Relaxed surfaces of Zr7N8 (C2/m)

Miller indices refer to the conventional cell with roughly a = 11.2 Å, b = 6.4 Å, c = 5.6 Å, beta = 109.5°. A slab's termination, or an adsorbate's site, needn't be the most stable one. Unless it was free, the lattice is the bulk crystal's, which may come from another functional.

A (20-1) slab (24 N and 21 Zr atoms), relaxed in r2SCAN+rVV10 with the first 15 atoms held:
45
Lattice="6.462 0 0 -3.231 6.3974 0 0 0 26.5647" pbc="T T F"
Zr 3.231 0.158 12.063
N 1.522 1.538 12.124
N 4.94 1.538 12.124
Zr 0 3.209 12.113
N -1.522 4.879 12.102
N 1.522 4.879 12.102
Zr 3.231 6.259 12.163
N 3.231 0.027 14.287
N 0 0.02 14.407
Zr 1.651 1.614 14.394
Zr 4.811 1.614 14.394
N 0 3.208 14.381
Zr -1.615 4.813 14.394
Zr 1.615 4.813 14.394
N 3.231 3.201 14.502
Zr 3.231 3.321 7.537
Zr 3.231 0.018 7.62
N 1.768 1.7 7.597
N 4.694 1.7 7.597
N -1.468 4.676 7.635
N 1.468 4.676 7.635
Zr 0 3.032 7.655
N 3.231 3.244 9.651
N 0 6.389 9.743
Zr 1.61 1.588 9.846
Zr 4.852 1.588 9.846
N 0 3.198 9.808
Zr -1.652 4.812 9.815
Zr 1.652 4.812 9.815
N 3.231 6.382 9.965
Zr 0 3.352 16.637
Zr 0 0.013 16.66
N 1.539 1.674 16.699
N 4.923 1.674 16.699
Zr 3.231 3.086 16.692
N -1.694 4.768 16.701
N 1.694 4.768 16.701
Zr 1.634 1.59 18.828
Zr 4.828 1.59 18.828
Zr -1.594 4.851 18.823
Zr 1.594 4.851 18.823
N 0 3.216 18.944
N 0 0.026 18.97
N 3.231 3.231 18.98
N 3.231 0.022 19.139

A (111) slab (48 N and 42 Zr atoms), relaxed in r2SCAN+rVV10:
90
Lattice="8.529 0 0 2.4132 12.6645 0 0 0 25.4775" pbc="T T F"
Zr 5.824 7.078 7.568
N 6.848 5.379 7.982
N 7.377 8.253 8.023
N 8.166 11.494 8.054
N 6.326 2.064 8.166
Zr 7.241 0.236 8.466
Zr 7.876 3.352 8.498
Zr 9.057 9.675 8.487
N 0.656 1.489 8.648
Zr 8.638 6.544 8.66
N 1.843 7.833 8.673
N 2.399 10.971 8.846
N 1.196 4.647 8.878
Zr 3.498 9.107 9.325
Zr 2.301 2.794 9.421
Zr 2.951 5.948 9.388
Zr 4.076 12.359 9.378
N 4.844 7.261 9.546
N 3.522 0.916 9.71
N 5.336 10.431 9.712
N 4.135 4.037 9.762
Zr 7.122 11.72 9.838
Zr 5.387 2.193 10.011
Zr 5.922 5.337 10.019
Zr 6.615 8.561 10.133
N 6.529 0.254 10.478
N 7.216 3.555 10.494
N 8.376 9.91 10.485
N 7.778 6.597 10.571
Zr 10.241 11.126 11.015
Zr 9.068 4.754 11.09
N 2.437 5.97 11.441
N 3.045 9.278 11.393
N 3.6 12.339 11.405
N 1.861 2.935 11.455
Zr 4.192 7.335 11.828
Zr 2.981 0.981 11.948
Zr 3.687 4.211 12.046
Zr 4.888 10.546 11.97
N 5.453 5.456 12.21
N 6.66 11.821 12.16
N 4.834 2.286 12.274
N 6.045 8.615 12.275
Zr 6.025 0.422 12.739
Zr 7.231 6.754 12.739
Zr 7.823 9.943 12.709
Zr 6.64 3.565 12.769
N 8.418 4.893 13.203
N 9.629 11.222 13.204
N 7.803 1.687 13.317
N 9.01 8.052 13.267
Zr 2.247 9.297 13.431
Zr 1.046 2.962 13.508
Zr 2.953 12.527 13.53
Zr 1.742 6.173 13.65
N 3.497 7.537 14.037
N 4.073 10.572 14.023
N 2.334 1.168 14.072
N 2.889 4.23 14.085
Zr 5.395 8.753 14.388
Zr 4.222 2.382 14.462
N 6.685 6.911 14.906
N 5.521 0.589 14.999
N 6.086 3.598 14.993
N 7.247 9.953 14.983
Zr 7.848 4.946 15.344
Zr 8.541 8.171 15.459
Zr 9.076 11.315 15.467
Zr 7.341 1.788 15.64
N 10.328 9.471 15.716
N 0.598 3.077 15.766
N 2.412 12.592 15.767
N 9.619 6.247 15.932
Zr 1.858 1.148 16.1
Zr 2.983 7.559 16.09
Zr 3.633 10.714 16.057
Zr 2.436 4.401 16.152
N 3.535 2.537 16.632
N 4.738 8.861 16.6
N 4.091 5.675 16.804
Zr 5.824 6.964 16.817
N 5.278 12.019 16.829
Zr 4.809 0.607 17.011
Zr 5.406 3.833 16.991
Zr 6.587 10.156 16.979
N 8.137 11.444 17.312
N 6.297 2.014 17.424
N 7.086 5.255 17.455
N 7.615 8.129 17.496
Zr 8.639 6.43 17.91

A (110) slab (32 N and 28 Zr atoms), relaxed in r2SCAN+rVV10:
60
Lattice="5.5666 0 0 1.7627 12.3185 0 0 0 26.003" pbc="T T F"
Zr 4.902 3.168 7.681
N 0.922 2.129 8.308
N 5.69 4.948 8.272
N 4.779 8.151 8.409
N 3.793 11.302 8.375
Zr 2.667 0.841 8.849
Zr 5.4 10.076 8.808
Zr 1.967 3.998 8.933
Zr 6.361 6.987 8.952
N 3.774 2.813 9.544
N 2.704 5.91 9.646
N 1.757 8.964 9.606
N 6.354 12.033 9.623
Zr 2.62 10.907 10.119
Zr 3.629 7.849 10.171
Zr 5.548 1.711 10.302
Zr 4.623 4.78 10.312
N 1.025 3.65 10.847
N 4.602 9.83 10.754
N 1.862 0.583 10.878
N 5.516 6.784 10.925
Zr 2.843 2.587 11.638
Zr 5.366 11.696 11.639
Zr 1.727 5.567 11.712
Zr 6.447 8.706 11.695
N 1.689 10.707 12.236
N 4.61 1.314 12.265
N 3.614 4.563 12.324
N 2.692 7.521 12.27
Zr 0.947 0.298 12.995
Zr 4.619 6.481 13.008
N 1.953 2.216 13.679
N 0.957 5.465 13.738
N 4.637 11.577 13.733
N 5.64 8.391 13.767
Zr 3.84 1.212 14.29
Zr 6.449 10.392 14.308
Zr 2.724 4.192 14.365
Zr 1.963 7.402 14.364
N 3.705 6.197 15.125
N 1.814 12.314 15.078
N 4.541 3.129 15.156
N 2.727 9.268 15.249
Zr 0.944 1.999 15.691
Zr 5.585 5.069 15.701
Zr 3.7 11.249 15.832
Zr 4.709 8.191 15.884
N 2.863 0.869 16.357
N 6.542 7.066 16.38
N 5.572 10.134 16.397
N 1.793 3.966 16.459
Zr 3.599 2.781 17.07
Zr 6.535 12.111 17.051
Zr 2.9 5.938 17.154
Zr 1.93 9.022 17.195
N 3.536 7.796 17.628
N 2.55 10.947 17.594
N 5.443 1.832 17.731
N 4.645 4.65 17.695
Zr 0.664 3.612 18.322

A (111) slab (24 N and 21 Zr atoms), relaxed in r2SCAN+rVV10 with the first 18 atoms held:
45
Lattice="6.4462 0 0 -1.5965 8.3782 0 0 0 25.0311" pbc="T T F"
N 1.597 6.398 10.525
N 4.965 6.383 10.546
Zr 0.062 8.023 10.993
N 3.201 1.284 11.439
N 0.122 1.27 11.46
Zr 4.911 2.718 11.885
Zr 1.631 2.819 11.997
N 0.045 4.326 12.191
N 3.299 4.298 12.3
Zr 1.681 5.839 12.739
Zr 4.904 5.839 12.739
N 0.063 7.381 13.177
N 3.318 7.353 13.286
Zr 3.327 0.482 13.481
Zr 0.048 0.583 13.593
N 1.758 2.016 14.039
N 4.836 2.031 14.018
Zr 3.301 3.656 14.485
Zr 4.805 4.357 7.554
N -0.129 5.655 7.965
N 3.354 5.663 7.995
Zr 1.667 7.079 8.507
Zr 4.829 7.205 8.616
N 4.826 0.28 8.711
N 1.657 0.283 8.793
Zr 3.267 1.711 9.323
Zr 0.03 1.731 9.381
N 4.863 3.387 9.524
N 1.673 3.312 9.758
Zr 0.087 4.806 10.011
Zr 3.228 4.898 10.147
N 1.77 5.276 14.994
N 4.83 5.294 14.984
Zr 0.076 6.766 15.475
Zr 3.297 6.833 15.628
N 3.283 0.007 15.753
N -1.523 8.368 15.759
Zr 1.668 1.534 16.094
Zr 4.955 1.564 16.097
N 3.308 2.952 16.601
N 0.081 2.856 16.858
Zr 1.658 4.556 17.015
Zr 4.931 4.562 16.997
N 0.084 5.83 17.289
N 3.301 5.775 17.405

A (132) slab (56 N and 49 Zr atoms), relaxed in r2SCAN+rVV10 with the first 38 atoms held:
105
Lattice="9.6807 0 0 -2.1642 12.2543 0 0 0 25.9314" pbc="T T F"
Zr 4.241 3.959 10.972
Zr -1.646 10.172 11.104
N 7.612 7.98 11.312
N 3.731 1.864 11.392
Zr 6.974 5.792 11.475
Zr 1.052 11.919 11.475
N 6.337 3.604 11.638
N 0.537 9.72 11.558
Zr 5.915 1.412 11.846
N -0.514 5.427 12.049
Zr 0.027 7.625 11.978
N 3.19 11.453 12.071
Zr 2.667 9.245 12.27
N 8.012 0.81 12.491
N 2.143 7.038 12.469
Zr 5.306 10.866 12.562
Zr 1.583 4.824 12.694
N 1.16 2.632 12.902
N 4.796 8.77 12.982
Zr 0.523 0.444 13.065
N 3.766 4.373 13.148
Zr 4.281 6.572 13.065
N 7.402 10.511 13.228
Zr 6.98 8.319 13.436
N 2.715 0.079 13.639
Zr 3.257 2.277 13.568
N 6.42 6.105 13.661
Zr 5.896 3.898 13.86
N 5.372 1.691 14.059
N -0.604 7.717 14.081
Zr 8.536 5.519 14.152
Zr 2.648 11.731 14.284
N 2.226 9.539 14.492
N 8.026 3.423 14.572
Zr 7.511 1.224 14.655
Zr 1.588 7.351 14.655
N 4.832 11.28 14.738
N 0.951 5.164 14.818
Zr 7.1 0.56 7.684
N 4.428 10.768 7.745
N 0.67 4.494 7.844
Zr 0.063 2.56 7.872
N 9.111 0.255 8.112
Zr 3.996 8.581 8.08
N 3.367 6.449 8.168
Zr 2.686 4.298 8.315
N 5.973 8.145 8.377
N 1.973 2.008 8.477
Zr 6.466 10.306 8.493
N -1.073 9.871 8.848
Zr -0.539 12.137 8.795
N 4.871 3.932 8.905
Zr 5.394 6.028 8.861
Zr 7.979 7.706 9.245
N 7.506 5.491 9.301
N 1.501 11.472 9.349
Zr 6.888 3.345 9.495
Zr 0.909 9.403 9.484
N 6.539 1.047 9.635
Zr -0.053 5.046 9.782
N 0.48 7.24 9.752
Zr 3.608 11.148 9.822
N 9.151 2.823 9.873
N 3.111 8.947 9.957
Zr 2.65 6.791 10.245
Zr 8.637 0.744 10.397
N 2.135 4.571 10.387
N 5.931 10.759 10.444
Zr 1.635 2.34 10.706
N 1.083 0.138 10.861
N 4.796 6.187 10.872
Zr 0.525 2.95 14.982
Zr 4.341 9.183 15.102
N 3.771 6.961 15.242
N -0.039 0.749 15.274
Zr 6.914 10.802 15.384
N 2.607 2.328 15.74
N 6.438 8.588 15.738
Zr 2.137 0.148 15.829
Zr 5.937 6.37 15.881
N 5.458 4.173 16.184
N -0.571 10.345 16.338
N 2.013 12.018 16.297
N 8.088 5.909 16.401
Zr -1.057 8.113 16.416
Zr 4.925 1.861 16.504
Zr 1.721 9.826 16.531
Zr 7.634 3.766 16.617
N 7.039 1.681 16.785
N 1.059 7.664 16.833
Zr 0.582 5.429 16.872
Zr 3.151 7.143 17.239
N 3.677 9.238 17.212
Zr 9.04 1.041 17.317
N -0.02 3.238 17.263
N 6.539 11.129 17.631
Zr 2.11 2.684 17.725
N 2.568 5.009 17.775
Zr 5.855 8.847 17.796
N 1.403 0.634 17.936
N 5.195 6.741 17.927
Zr 4.527 4.597 18.041
N 4.16 2.581 18.278
N 7.878 8.71 18.328
Zr -1.302 10.718 18.251

A (131) slab (48 N and 42 Zr atoms), relaxed in r2SCAN+rVV10 with the first 33 atoms held:
90
Lattice="7.167 0 0 2.8819 13.7655 0 0 0 26.2156" pbc="T T F"
N 7.954 4.005 10.969
N 5.801 10.78 11.068
Zr 7.938 6.273 11.324
N 2.907 1.765 11.58
N 7.921 8.54 11.679
Zr 7.93 10.814 11.77
Zr 2.79 3.971 11.874
N 2.931 6.21 12.04
N 8.056 13.063 12.091
Zr 5.073 1.583 12.28
Zr 2.931 8.465 12.28
N 4.972 3.868 12.469
N 2.93 10.721 12.52
Zr 3.072 12.96 12.686
Zr 5.098 6.117 12.789
N 5.108 8.39 12.881
N 7.24 1.4 12.98
Zr 5.091 10.658 13.236
N 7.227 6.151 13.492
N 5.074 12.926 13.591
Zr 2.202 1.434 13.682
Zr 7.11 8.356 13.786
N 2.328 3.683 14.003
N 7.252 10.595 13.952
Zr 2.227 5.968 14.192
Zr 7.252 12.851 14.192
N 4.369 1.341 14.432
N 2.126 8.253 14.381
Zr 4.511 3.58 14.598
Zr 2.252 10.502 14.701
N 9.429 12.776 14.793
N 4.394 5.785 14.892
Zr 6.53 1.278 15.148
Zr 9.457 11.554 7.666
N 9.5 13.577 7.81
N 4.473 6.842 7.917
Zr 6.632 2.023 8.135
Zr 4.386 8.907 8.112
N 4.31 11.215 8.207
N 6.623 4.242 8.26
Zr 6.453 6.489 8.477
N 1.451 1.942 8.724
N 6.312 8.877 8.672
Zr 4.377 13.441 8.702
Zr 1.489 4.198 8.978
Zr 6.401 11.158 9.042
N 6.493 13.406 9.082
N 1.429 6.297 9.227
Zr 3.5 1.82 9.573
N 8.645 11.173 9.575
N 3.563 4.142 9.726
Zr 3.54 6.431 9.728
Zr 8.445 13.368 9.925
N 5.751 1.83 10.088
N 3.721 8.678 10.107
Zr 5.717 4.068 10.36
Zr 3.607 10.94 10.392
N 5.776 6.328 10.524
N 3.547 13.263 10.599
Zr 5.94 8.564 10.81
Zr 0.729 1.738 10.951
N 4.368 10.536 15.446
N 6.518 3.553 15.532
Zr 6.584 5.828 15.544
Zr 4.244 12.757 15.656
N 1.53 1.216 15.949
N 6.628 8.091 15.94
Zr 1.586 3.482 16.108
Zr 6.656 10.363 16.155
N 1.554 5.73 16.409
N 6.454 12.627 16.385
N 3.739 3.413 16.749
Zr 8.814 7.976 16.743
N 8.784 10.134 16.69
Zr 3.755 1.107 16.771
Zr 3.79 5.759 16.889
N 5.875 1.232 17.241
Zr 3.676 10.193 17.411
Zr 5.798 3.339 17.495
N 3.707 7.936 17.465
N 5.833 5.594 17.757
N 3.857 12.412 17.799
Zr 5.869 7.966 17.89
Zr 0.848 1.071 17.991
N 5.721 10.133 18.123
N 7.835 3.23 18.212
Zr 5.778 12.348 18.347
Zr 7.807 5.5 18.37
N 2.834 0.67 18.572
N 7.818 7.517 18.591

A (132) slab (56 N and 49 Zr atoms), relaxed in r2SCAN+rVV10 with the first 40 atoms held:
105
Lattice="9.6807 0 0 -2.1642 12.2543 0 0 0 26.1081" pbc="T T F"
N 1.078 0.131 11.077
N 4.782 6.157 11.099
Zr 4.241 3.959 11.171
Zr -1.646 10.172 11.303
N 7.612 7.98 11.511
N 3.731 1.864 11.591
Zr 6.974 5.792 11.674
Zr 1.052 11.919 11.674
N 6.337 3.604 11.837
N 0.537 9.72 11.757
Zr 5.915 1.412 12.045
N -0.514 5.427 12.248
Zr 0.027 7.625 12.177
N 3.19 11.453 12.27
Zr 2.667 9.245 12.469
N 8.012 0.81 12.689
N 2.143 7.038 12.667
Zr 5.306 10.866 12.761
Zr 1.583 4.824 12.893
N 1.16 2.632 13.101
N 4.796 8.77 13.181
Zr 0.523 0.444 13.264
N 3.766 4.373 13.347
Zr 4.281 6.572 13.264
N 7.402 10.511 13.427
Zr 6.98 8.319 13.635
N 2.715 0.079 13.838
Zr 3.257 2.277 13.767
N 6.42 6.105 13.86
Zr 5.896 3.898 14.059
N 5.372 1.691 14.257
N -0.604 7.717 14.279
Zr 8.536 5.519 14.351
Zr 2.648 11.731 14.483
N 2.226 9.539 14.691
N 8.026 3.423 14.771
Zr 7.511 1.224 14.854
Zr 1.588 7.351 14.854
N 4.832 11.28 14.937
N 0.951 5.164 15.017
N 7.539 2.613 7.618
Zr 7.139 0.626 7.884
N 4.411 10.721 7.959
Zr -0.035 2.591 8.057
N 0.663 4.515 8.065
N 9.13 0.241 8.337
Zr 3.989 8.576 8.269
N 3.356 6.442 8.372
Zr 2.661 4.273 8.513
N 5.962 8.142 8.572
N 1.973 2.011 8.68
Zr 6.461 10.29 8.694
N -1.081 9.892 9.04
Zr -0.511 12.174 8.994
N 4.834 3.953 9.113
Zr 5.376 6.035 9.078
Zr 7.976 7.709 9.446
Zr 6.894 3.308 9.481
N 7.486 5.487 9.512
N 1.499 11.47 9.542
Zr 0.895 9.397 9.687
N 6.547 1.032 9.853
N 0.474 7.239 9.946
Zr -0.07 5.05 9.989
Zr 3.589 11.124 10.014
N 9.136 2.824 10.083
N 3.105 8.941 10.147
Zr 2.633 6.788 10.437
Zr 8.651 0.739 10.611
N 2.128 4.567 10.596
N 5.939 10.765 10.638
Zr 1.624 2.344 10.912
Zr 0.532 2.95 15.18
Zr 4.342 9.184 15.301
N 3.76 6.963 15.442
N -0.029 0.745 15.469
Zr 6.917 10.801 15.575
N 2.618 2.348 15.939
N 6.445 8.583 15.932
Zr 2.147 0.164 16.037
Zr 5.922 6.359 16.055
N 5.461 4.182 16.369
Zr 4.953 1.869 16.533
N -0.57 10.346 16.536
N 2.018 12.038 16.52
N 8.083 5.91 16.602
Zr -1.054 8.11 16.613
Zr 1.733 9.845 16.733
Zr 7.627 3.755 16.851
N 7.043 1.668 16.974
N 1.05 7.677 17.02
Zr 0.6 5.423 17.088
N 0.005 3.245 17.43
Zr 3.14 7.128 17.443
N 3.673 9.233 17.406
Zr 9.028 1.02 17.509
N 6.537 11.117 17.821
Zr 2.032 2.715 17.905
N 2.564 4.977 18.012
Zr 5.858 8.848 17.986
N 1.408 0.65 18.148
N 5.173 6.703 18.129
Zr 4.582 4.671 18.205
Zr -1.295 10.715 18.446
N 7.874 8.708 18.518

A (110) slab (16 N and 14 Zr atoms), relaxed in r2SCAN+rVV10 with the first 11 atoms held:
30
Lattice="5.5666 0 0 -1.902 6.1592 0 0 0 25.2882" pbc="T T F"
N 0.966 3.654 10.832
N 1.86 0.589 10.932
Zr 2.783 2.561 11.656
Zr 1.706 5.543 11.675
N 4.601 1.333 12.261
N 3.604 4.55 12.287
Zr 0.951 0.31 13.001
N 1.962 2.23 13.716
N 0.966 5.446 13.741
Zr 3.86 1.237 14.328
Zr 2.783 4.219 14.347
Zr -0.701 3.148 7.668
N 0.068 4.952 8.246
N 0.891 2.097 8.301
Zr 2.637 0.81 8.897
Zr 1.918 3.983 8.912
N 3.729 2.785 9.502
N 2.653 5.897 9.635
Zr -0.061 1.67 10.29
Zr -1.009 4.766 10.309
N 0.062 0.041 15.135
N -0.952 3.124 15.232
Zr 0.026 5.081 15.835
Zr 0.994 2.028 15.866
N 2.862 0.901 16.366
N 1.903 3.974 16.369
Zr 2.86 5.943 17.119
Zr 3.805 2.859 17.176
N -0.134 1.664 17.586
N -1.106 4.758 17.591
